Relaxed crystal structures

La2O3 (P-3m1), relaxed in PBEsol:
{"group": "P-3m1", "cell": {"a": 3.906, "c": 6.04}, "sites": [["La", "2d", "1/3", "2/3", 0.2454], ["O", "2d", "1/3", "2/3", 0.646], ["O", "1a", 0, 0, 0]]}

La2O3 (Pnma), relaxed in PBEsol:
{"group": "Pnma", "cell": {"a": 6.236, "b": 3.579, "c": 13.816}, "sites": [["La", "4c", 0.7508, 0.25, 0.5573], ["La", "4c", 0.2026, 0.25, 0.1966], ["O", "4c", 0.0486, 0.25, 0.3799], ["O", "4c", 0.3502, 0.25, 0.5599], ["O", "4c", 0.6149, 0.25, 0.7198]]}
